Relaxed surfaces of Mn4Si7 (P-4c2)

Miller indices refer to the conventional cell with roughly a = 5.5 Å, c = 17.5 Å. A slab's termination, or an adsorbate's site, needn't be the most stable one. Unless it was free, the lattice is the bulk crystal's, which may come from another functional.

A (112) slab with H added as an adsorbate (HMn48Si84), relaxed in RPBE with the first 90 atoms held:
133
Lattice="7.8207 0 0 0 19.1139 0 0 0 24.9841" pbc="T T F"
Mn 0.047 7.821 6.096
Si 3.544 14.252 6.07
Si 7.754 5.417 6.32
Si 2.012 6.618 6.31
Si 0.496 13.984 6.3
Mn 5.886 13.967 6.387
Si 0.044 2.803 6.534
Si 1.327 9.833 6.544
Si 2.141 1.614 6.696
Mn 1.903 4.221 6.687
Si 6.086 9.195 6.726
Mn 3.82 9.964 6.835
Si 1.648 17.975 6.946
Mn 0.063 0.494 6.984
Mn 1.985 15.696 7.15
Si 7.318 16.157 7.088
Si 5.236 11.874 7.256
Mn 5.897 6.204 7.369
Si 4.637 15.906 7.371
Si 3.854 5.058 7.503
Si 2.574 11.978 7.457
Si 5.825 3.77 7.577
Mn 0.075 12.096 7.596
Si 5.691 1.008 7.691
Si 4.242 7.823 7.695
Mn 3.923 2.542 7.831
Si 3.765 18.461 8.046
Mn 1.946 8.152 8.186
Mn 5.916 17.75 8.177
Si 7.382 7.677 8.341
Mn 3.852 13.866 8.448
Si 6.492 14.175 8.509
Mn 7.794 4.241 8.633
Si 1.343 13.989 8.625
Si 1.714 5.836 8.748
Si 0.571 10.125 8.838
Si 7.783 1.812 8.897
Si 2 3.162 8.877
Mn 1.981 0.636 9.037
Si 3.214 10.096 9.009
Mn 5.868 10.223 8.986
Si 0.204 18.245 9.081
Si 2.516 16.355 9.312
Mn 0.049 15.898 9.44
Mn 3.924 6.387 9.555
Si 6.196 5.622 9.659
Mn 1.977 12.073 9.817
Si 4.604 12.13 9.804
Si 7.171 12.185 9.796
Mn 5.881 2.502 9.93
Si 3.914 1.327 10.047
Si 4.102 4.021 9.961
Si 5.545 16.282 10.063
Si 5.243 8.286 10.184
Si 5.949 19.094 10.172
Si 2.535 8.169 10.439
Mn 0.004 8.461 10.446
Mn 3.931 17.968 10.378
Mn 5.866 14.033 10.714
Si 3.391 14.404 10.662
Mn 1.965 4.555 10.841
Si 7.63 3.6 10.993
Si 0.515 14.304 11.128
Mn 0.03 0.779 11.242
Si 1.874 2.153 11.249
Si 1.28 10.335 11.242
Mn 3.918 10.335 11.242
Si 6.507 10.335 11.242
Si 1.874 18.518 11.235
Si 0.515 6.367 11.356
Si 7.63 17.071 11.492
Mn 1.965 16.116 11.643
Si 3.391 6.267 11.822
Mn 5.866 6.638 11.77
Mn 0.004 12.21 12.038
Si 2.535 12.502 12.045
Mn 3.931 2.703 12.106
Si 5.949 1.577 12.312
Si 5.243 12.385 12.3
Si 3.914 0.23 12.437
Si 5.545 4.389 12.422
Si 4.102 16.65 12.523
Mn 5.881 18.169 12.555
Si 4.604 8.541 12.68
Si 7.171 8.486 12.688
Mn 1.977 8.598 12.667
Si 6.196 15.049 12.825
Mn 3.924 14.284 12.929
Mn 0.049 4.773 13.044
Si 2.516 4.316 13.172
Mn 1.973 0.899 13.415
Si 0.205 2.421 13.399
Mn 5.867 10.444 13.497
Si 3.214 10.576 13.475
Si 0.567 10.546 13.65
Si 2 17.506 13.606
Si 7.784 18.855 13.588
Si 1.716 14.839 13.741
Si 1.329 6.701 13.864
Mn 7.791 16.431 13.854
Si 6.487 6.501 13.971
Mn 3.835 6.803 14.037
Si 7.387 13.004 14.143
Mn 5.908 2.921 14.311
Mn 1.945 12.52 14.298
Si 3.759 2.162 14.45
Mn 3.924 18.147 14.645
Si 5.708 0.55 14.794
Si 4.24 12.853 14.794
Mn 0.069 8.568 14.89
Si 5.823 16.908 14.917
Si 2.57 8.697 15.03
Si 3.852 15.619 14.978
Si 4.632 4.774 15.089
Mn 5.895 14.472 15.116
Si 5.224 8.791 15.223
Si 7.292 4.529 15.388
Mn 1.988 4.97 15.36
Mn 0.079 1.085 15.499
Si 1.652 2.727 15.554
Mn 3.821 10.709 15.649
Si 6.088 11.475 15.754
Mn 1.899 16.447 15.797
Si 2.144 19.07 15.775
Si 1.33 10.846 15.944
Si 0.046 17.878 15.954
Mn 5.878 6.696 16.091
Si 0.467 6.686 16.199
Si 2.01 14.052 16.179
Si 7.753 15.253 16.166
Si 3.545 6.422 16.419
Mn 0.045 12.849 16.389
H 2.023 4.167 16.754

A (112) slab with H added as an adsorbate (HMn48Si84), relaxed in RPBE with the first 90 atoms held:
133
Lattice="7.8207 0 0 0 19.1139 0 0 0 24.9841" pbc="T T F"
Mn 0.047 7.821 6.096
Si 3.544 14.252 6.07
Si 7.754 5.417 6.32
Si 2.012 6.618 6.31
Si 0.496 13.984 6.3
Mn 5.886 13.967 6.387
Si 0.044 2.803 6.534
Si 1.327 9.833 6.544
Si 2.141 1.614 6.696
Mn 1.903 4.221 6.687
Si 6.086 9.195 6.726
Mn 3.82 9.964 6.835
Si 1.648 17.975 6.946
Mn 0.063 0.494 6.984
Mn 1.985 15.696 7.15
Si 7.318 16.157 7.088
Si 5.236 11.874 7.256
Mn 5.897 6.204 7.369
Si 4.637 15.906 7.371
Si 3.854 5.058 7.503
Si 2.574 11.978 7.457
Si 5.825 3.77 7.577
Mn 0.075 12.096 7.596
Si 5.691 1.008 7.691
Si 4.242 7.823 7.695
Mn 3.923 2.542 7.831
Si 3.765 18.461 8.046
Mn 1.946 8.152 8.186
Mn 5.916 17.75 8.177
Si 7.382 7.677 8.341
Mn 3.852 13.866 8.448
Si 6.492 14.175 8.509
Mn 7.794 4.241 8.633
Si 1.343 13.989 8.625
Si 1.714 5.836 8.748
Si 0.571 10.125 8.838
Si 7.783 1.812 8.897
Si 2 3.162 8.877
Mn 1.981 0.636 9.037
Si 3.214 10.096 9.009
Mn 5.868 10.223 8.986
Si 0.204 18.245 9.081
Si 2.516 16.355 9.312
Mn 0.049 15.898 9.44
Mn 3.924 6.387 9.555
Si 6.196 5.622 9.659
Mn 1.977 12.073 9.817
Si 4.604 12.13 9.804
Si 7.171 12.185 9.796
Mn 5.881 2.502 9.93
Si 3.914 1.327 10.047
Si 4.102 4.021 9.961
Si 5.545 16.282 10.063
Si 5.243 8.286 10.184
Si 5.949 19.094 10.172
Si 2.535 8.169 10.439
Mn 0.004 8.461 10.446
Mn 3.931 17.968 10.378
Mn 5.866 14.033 10.714
Si 3.391 14.404 10.662
Mn 1.965 4.555 10.841
Si 7.63 3.6 10.993
Si 0.515 14.304 11.128
Mn 0.03 0.779 11.242
Si 1.874 2.153 11.249
Si 1.28 10.335 11.242
Mn 3.918 10.335 11.242
Si 6.507 10.335 11.242
Si 1.874 18.518 11.235
Si 0.515 6.367 11.356
Si 7.63 17.071 11.492
Mn 1.965 16.116 11.643
Si 3.391 6.267 11.822
Mn 5.866 6.638 11.77
Mn 0.004 12.21 12.038
Si 2.535 12.502 12.045
Mn 3.931 2.703 12.106
Si 5.949 1.577 12.312
Si 5.243 12.385 12.3
Si 3.914 0.23 12.437
Si 5.545 4.389 12.422
Si 4.102 16.65 12.523
Mn 5.881 18.169 12.555
Si 4.604 8.541 12.68
Si 7.171 8.486 12.688
Mn 1.977 8.598 12.667
Si 6.196 15.049 12.825
Mn 3.924 14.284 12.929
Mn 0.049 4.773 13.044
Si 2.516 4.316 13.172
Mn 1.979 0.924 13.442
Si 0.203 2.429 13.402
Mn 5.871 10.445 13.491
Si 3.227 10.577 13.481
Si 0.604 10.547 13.626
Si 2.003 17.504 13.611
Si 7.788 18.861 13.58
Si 1.699 14.819 13.721
Si 1.344 6.684 13.845
Mn 7.794 16.436 13.847
Si 6.481 6.492 13.98
Mn 3.846 6.81 14.042
Si 7.305 12.915 14.152
Mn 5.914 2.922 14.306
Mn 1.944 12.51 14.305
Si 3.78 2.163 14.443
Mn 3.92 18.148 14.653
Si 5.705 0.547 14.792
Si 4.319 12.793 14.789
Mn 0.049 8.632 14.903
Si 5.816 16.914 14.89
Si 2.556 8.7 15.031
Si 3.847 15.604 14.991
Si 4.622 4.754 15.107
Mn 5.891 14.489 15.13
Si 5.184 8.749 15.221
Mn 1.972 4.987 15.329
Si 7.316 4.509 15.399
Mn 0.07 1.071 15.495
Si 1.665 2.703 15.524
Mn 3.838 10.689 15.659
Si 6.261 11.075 15.772
Mn 1.905 16.452 15.809
Si 2.141 19.065 15.793
Si 1.314 10.843 15.942
Si 0.043 17.88 15.943
Mn 5.868 6.685 16.102
Si 7.767 15.284 16.111
Si 0.479 6.704 16.155
Si 1.97 14.034 16.156
Si 3.532 6.395 16.426
Mn 7.766 12.863 16.381
H 6.094 13.368 16.432

A (112) slab with H added as an adsorbate (HMn48Si84), relaxed in RPBE with the first 90 atoms held:
133
Lattice="7.8207 0 0 0 19.1139 0 0 0 24.9841" pbc="T T F"
Mn 0.047 7.821 6.096
Si 3.544 14.252 6.07
Si 7.754 5.417 6.32
Si 2.012 6.618 6.31
Si 0.496 13.984 6.3
Mn 5.886 13.967 6.387
Si 0.044 2.803 6.534
Si 1.327 9.833 6.544
Si 2.141 1.614 6.696
Mn 1.903 4.221 6.687
Si 6.086 9.195 6.726
Mn 3.82 9.964 6.835
Si 1.648 17.975 6.946
Mn 0.063 0.494 6.984
Mn 1.985 15.696 7.15
Si 7.318 16.157 7.088
Si 5.236 11.874 7.256
Mn 5.897 6.204 7.369
Si 4.637 15.906 7.371
Si 3.854 5.058 7.503
Si 2.574 11.978 7.457
Si 5.825 3.77 7.577
Mn 0.075 12.096 7.596
Si 5.691 1.008 7.691
Si 4.242 7.823 7.695
Mn 3.923 2.542 7.831
Si 3.765 18.461 8.046
Mn 1.946 8.152 8.186
Mn 5.916 17.75 8.177
Si 7.382 7.677 8.341
Mn 3.852 13.866 8.448
Si 6.492 14.175 8.509
Mn 7.794 4.241 8.633
Si 1.343 13.989 8.625
Si 1.714 5.836 8.748
Si 0.571 10.125 8.838
Si 7.783 1.812 8.897
Si 2 3.162 8.877
Mn 1.981 0.636 9.037
Si 3.214 10.096 9.009
Mn 5.868 10.223 8.986
Si 0.204 18.245 9.081
Si 2.516 16.355 9.312
Mn 0.049 15.898 9.44
Mn 3.924 6.387 9.555
Si 6.196 5.622 9.659
Mn 1.977 12.073 9.817
Si 4.604 12.13 9.804
Si 7.171 12.185 9.796
Mn 5.881 2.502 9.93
Si 3.914 1.327 10.047
Si 4.102 4.021 9.961
Si 5.545 16.282 10.063
Si 5.243 8.286 10.184
Si 5.949 19.094 10.172
Si 2.535 8.169 10.439
Mn 0.004 8.461 10.446
Mn 3.931 17.968 10.378
Mn 5.866 14.033 10.714
Si 3.391 14.404 10.662
Mn 1.965 4.555 10.841
Si 7.63 3.6 10.993
Si 0.515 14.304 11.128
Mn 0.03 0.779 11.242
Si 1.874 2.153 11.249
Si 1.28 10.335 11.242
Mn 3.918 10.335 11.242
Si 6.507 10.335 11.242
Si 1.874 18.518 11.235
Si 0.515 6.367 11.356
Si 7.63 17.071 11.492
Mn 1.965 16.116 11.643
Si 3.391 6.267 11.822
Mn 5.866 6.638 11.77
Mn 0.004 12.21 12.038
Si 2.535 12.502 12.045
Mn 3.931 2.703 12.106
Si 5.949 1.577 12.312
Si 5.243 12.385 12.3
Si 3.914 0.23 12.437
Si 5.545 4.389 12.422
Si 4.102 16.65 12.523
Mn 5.881 18.169 12.555
Si 4.604 8.541 12.68
Si 7.171 8.486 12.688
Mn 1.977 8.598 12.667
Si 6.196 15.049 12.825
Mn 3.924 14.284 12.929
Mn 0.049 4.773 13.044
Si 2.516 4.316 13.172
Mn 1.98 0.924 13.446
Si 0.203 2.428 13.401
Mn 5.885 10.45 13.513
Si 3.226 10.585 13.475
Si 2 17.514 13.604
Si 7.781 18.864 13.587
Si 0.6 10.551 13.748
Si 1.704 14.841 13.722
Mn 7.791 16.44 13.848
Si 1.337 6.681 13.866
Si 6.51 6.508 13.978
Mn 3.843 6.811 14.037
Si 7.351 12.945 14.149
Mn 5.914 2.922 14.306
Mn 1.95 12.54 14.282
Si 3.763 2.215 14.436
Mn 3.924 18.134 14.65
Si 5.688 0.554 14.792
Si 4.21 12.877 14.831
Mn 0.034 8.515 14.856
Si 5.825 16.904 14.91
Si 2.512 8.744 15.038
Si 3.851 15.622 14.974
Si 4.637 4.769 15.111
Mn 5.895 14.467 15.115
Si 5.232 8.762 15.191
Mn 1.985 4.969 15.332
Si 7.314 4.513 15.391
Mn 0.056 1.07 15.498
Si 1.648 2.693 15.534
Mn 3.869 10.695 15.654
Mn 1.906 16.474 15.791
Si 2.139 19.063 15.785
Si 6.028 11.603 15.858
Si 0.04 17.878 15.955
Mn 5.877 6.684 16.104
Si 7.766 15.268 16.134
Si 0.494 6.668 16.199
Si 1.658 11.179 16.216
Si 2.031 14.073 16.161
Si 3.529 6.441 16.397
Mn 0.071 12.888 16.384
H 3.229 11.306 17.051

A (112) slab with C added as an adsorbate (CMn48Si84), relaxed in RPBE with the first 90 atoms held:
133
Lattice="7.8207 0 0 0 19.1139 0 0 0 24.9841" pbc="T T F"
Mn 0.047 7.821 6.096
Si 3.544 14.252 6.07
Si 7.754 5.417 6.32
Si 2.012 6.618 6.31
Si 0.496 13.984 6.3
Mn 5.886 13.967 6.387
Si 0.044 2.803 6.534
Si 1.327 9.833 6.544
Si 2.141 1.614 6.696
Mn 1.903 4.221 6.687
Si 6.086 9.195 6.726
Mn 3.82 9.964 6.835
Si 1.648 17.975 6.946
Mn 0.063 0.494 6.984
Mn 1.985 15.696 7.15
Si 7.318 16.157 7.088
Si 5.236 11.874 7.256
Mn 5.897 6.204 7.369
Si 4.637 15.906 7.371
Si 3.854 5.058 7.503
Si 2.574 11.978 7.457
Si 5.825 3.77 7.577
Mn 0.075 12.096 7.596
Si 5.691 1.008 7.691
Si 4.242 7.823 7.695
Mn 3.923 2.542 7.831
Si 3.765 18.461 8.046
Mn 1.946 8.152 8.186
Mn 5.916 17.75 8.177
Si 7.382 7.677 8.341
Mn 3.852 13.866 8.448
Si 6.492 14.175 8.509
Mn 7.794 4.241 8.633
Si 1.343 13.989 8.625
Si 1.714 5.836 8.748
Si 0.571 10.125 8.838
Si 7.783 1.812 8.897
Si 2 3.162 8.877
Mn 1.981 0.636 9.037
Si 3.214 10.096 9.009
Mn 5.868 10.223 8.986
Si 0.204 18.245 9.081
Si 2.516 16.355 9.312
Mn 0.049 15.898 9.44
Mn 3.924 6.387 9.555
Si 6.196 5.622 9.659
Mn 1.977 12.073 9.817
Si 4.604 12.13 9.804
Si 7.171 12.185 9.796
Mn 5.881 2.502 9.93
Si 3.914 1.327 10.047
Si 4.102 4.021 9.961
Si 5.545 16.282 10.063
Si 5.243 8.286 10.184
Si 5.949 19.094 10.172
Si 2.535 8.169 10.439
Mn 0.004 8.461 10.446
Mn 3.931 17.968 10.378
Mn 5.866 14.033 10.714
Si 3.391 14.404 10.662
Mn 1.965 4.555 10.841
Si 7.63 3.6 10.993
Si 0.515 14.304 11.128
Mn 0.03 0.779 11.242
Si 1.874 2.153 11.249
Si 1.28 10.335 11.242
Mn 3.918 10.335 11.242
Si 6.507 10.335 11.242
Si 1.874 18.518 11.235
Si 0.515 6.367 11.356
Si 7.63 17.071 11.492
Mn 1.965 16.116 11.643
Si 3.391 6.267 11.822
Mn 5.866 6.638 11.77
Mn 0.004 12.21 12.038
Si 2.535 12.502 12.045
Mn 3.931 2.703 12.106
Si 5.949 1.577 12.312
Si 5.243 12.385 12.3
Si 3.914 0.23 12.437
Si 5.545 4.389 12.422
Si 4.102 16.65 12.523
Mn 5.881 18.169 12.555
Si 4.604 8.541 12.68
Si 7.171 8.486 12.688
Mn 1.977 8.598 12.667
Si 6.196 15.049 12.825
Mn 3.924 14.284 12.929
Mn 0.049 4.773 13.044
Si 2.516 4.316 13.172
Mn 1.975 0.914 13.449
Si 0.201 2.424 13.404
Mn 5.871 10.375 13.452
Si 3.286 10.594 13.503
Si 1.993 17.512 13.612
Si 7.774 18.85 13.599
Si 0.605 10.593 13.654
Si 1.352 6.684 13.835
Si 1.794 14.891 13.794
Mn 7.786 16.386 13.861
Si 6.484 6.493 13.981
Mn 3.839 6.816 14.049
Si 7.579 13.31 14.034
Mn 5.909 2.924 14.307
Mn 1.95 12.523 14.314
Si 3.748 2.24 14.439
Mn 3.917 18.125 14.66
Si 5.68 0.563 14.796
Si 4.169 12.91 14.774
Mn 0.046 8.67 14.912
Si 5.833 16.938 14.908
Si 3.872 15.644 15.039
Si 4.619 4.762 15.128
Si 2.555 8.744 15.051
Si 5.17 8.716 15.208
Mn 5.873 14.399 15.159
Mn 1.97 4.982 15.321
Si 7.314 4.51 15.4
Mn 0.067 1.058 15.499
Si 1.625 2.714 15.552
Mn 4.095 10.803 15.64
Si 6.56 10.723 15.723
Mn 1.866 16.381 15.798
Si 2.142 19.057 15.787
C 5.674 12.516 15.882
Si 1.375 10.927 16.038
Si 0.033 17.871 15.984
Si 0.483 6.704 16.138
Mn 5.851 6.665 16.102
Si 1.888 13.99 16.246
Si 7.705 15.268 16.172
Mn 7.579 12.797 16.261
Si 3.507 6.412 16.438

A (112) slab with C added as an adsorbate (CMn48Si84), relaxed in RPBE with the first 90 atoms held:
133
Lattice="7.8207 0 0 0 19.1139 0 0 0 24.9841" pbc="T T F"
Mn 0.047 7.821 6.096
Si 3.544 14.252 6.07
Si 7.754 5.417 6.32
Si 2.012 6.618 6.31
Si 0.496 13.984 6.3
Mn 5.886 13.967 6.387
Si 0.044 2.803 6.534
Si 1.327 9.833 6.544
Si 2.141 1.614 6.696
Mn 1.903 4.221 6.687
Si 6.086 9.195 6.726
Mn 3.82 9.964 6.835
Si 1.648 17.975 6.946
Mn 0.063 0.494 6.984
Mn 1.985 15.696 7.15
Si 7.318 16.157 7.088
Si 5.236 11.874 7.256
Mn 5.897 6.204 7.369
Si 4.637 15.906 7.371
Si 3.854 5.058 7.503
Si 2.574 11.978 7.457
Si 5.825 3.77 7.577
Mn 0.075 12.096 7.596
Si 5.691 1.008 7.691
Si 4.242 7.823 7.695
Mn 3.923 2.542 7.831
Si 3.765 18.461 8.046
Mn 1.946 8.152 8.186
Mn 5.916 17.75 8.177
Si 7.382 7.677 8.341
Mn 3.852 13.866 8.448
Si 6.492 14.175 8.509
Mn 7.794 4.241 8.633
Si 1.343 13.989 8.625
Si 1.714 5.836 8.748
Si 0.571 10.125 8.838
Si 7.783 1.812 8.897
Si 2 3.162 8.877
Mn 1.981 0.636 9.037
Si 3.214 10.096 9.009
Mn 5.868 10.223 8.986
Si 0.204 18.245 9.081
Si 2.516 16.355 9.312
Mn 0.049 15.898 9.44
Mn 3.924 6.387 9.555
Si 6.196 5.622 9.659
Mn 1.977 12.073 9.817
Si 4.604 12.13 9.804
Si 7.171 12.185 9.796
Mn 5.881 2.502 9.93
Si 3.914 1.327 10.047
Si 4.102 4.021 9.961
Si 5.545 16.282 10.063
Si 5.243 8.286 10.184
Si 5.949 19.094 10.172
Si 2.535 8.169 10.439
Mn 0.004 8.461 10.446
Mn 3.931 17.968 10.378
Mn 5.866 14.033 10.714
Si 3.391 14.404 10.662
Mn 1.965 4.555 10.841
Si 7.63 3.6 10.993
Si 0.515 14.304 11.128
Mn 0.03 0.779 11.242
Si 1.874 2.153 11.249
Si 1.28 10.335 11.242
Mn 3.918 10.335 11.242
Si 6.507 10.335 11.242
Si 1.874 18.518 11.235
Si 0.515 6.367 11.356
Si 7.63 17.071 11.492
Mn 1.965 16.116 11.643
Si 3.391 6.267 11.822
Mn 5.866 6.638 11.77
Mn 0.004 12.21 12.038
Si 2.535 12.502 12.045
Mn 3.931 2.703 12.106
Si 5.949 1.577 12.312
Si 5.243 12.385 12.3
Si 3.914 0.23 12.437
Si 5.545 4.389 12.422
Si 4.102 16.65 12.523
Mn 5.881 18.169 12.555
Si 4.604 8.541 12.68
Si 7.171 8.486 12.688
Mn 1.977 8.598 12.667
Si 6.196 15.049 12.825
Mn 3.924 14.284 12.929
Mn 0.049 4.773 13.044
Si 2.516 4.316 13.172
Mn 1.976 0.923 13.439
Si 0.203 2.429 13.4
Mn 5.861 10.441 13.491
Si 3.239 10.579 13.484
Si 0.571 10.565 13.645
Si 2.003 17.514 13.606
Si 7.789 18.86 13.577
Si 1.726 14.852 13.744
Si 1.352 6.683 13.848
Mn 7.794 16.434 13.849
Si 6.518 6.489 13.968
Mn 3.905 6.786 14.063
Si 7.421 13.057 14.134
Mn 5.911 2.914 14.31
Mn 1.944 12.526 14.304
Si 3.805 2.081 14.447
Mn 3.923 18.158 14.65
Si 5.727 0.529 14.795
Mn 0.052 8.586 14.901
Si 4.179 12.917 14.866
Si 5.821 16.91 14.902
Si 3.853 15.626 14.987
Si 4.607 4.735 15.059
Si 2.429 8.798 15.054
Mn 5.889 14.472 15.117
Mn 1.934 4.977 15.33
Si 5.471 8.971 15.256
Si 7.316 4.453 15.409
Mn 0.078 1.075 15.493
Si 1.693 2.691 15.499
Mn 3.812 10.736 15.657
C 3.923 7.93 15.826
Si 6.05 11.618 15.759
Mn 1.903 16.467 15.793
Si 2.139 19.061 15.796
Si 0.04 17.881 15.949
Mn 5.795 6.787 16.028
Si 1.264 10.882 15.98
Si 0.403 6.64 16.139
Si 2.011 14.081 16.199
Si 7.745 15.28 16.164
Mn 0.046 12.897 16.396
Si 3.481 6.235 16.568
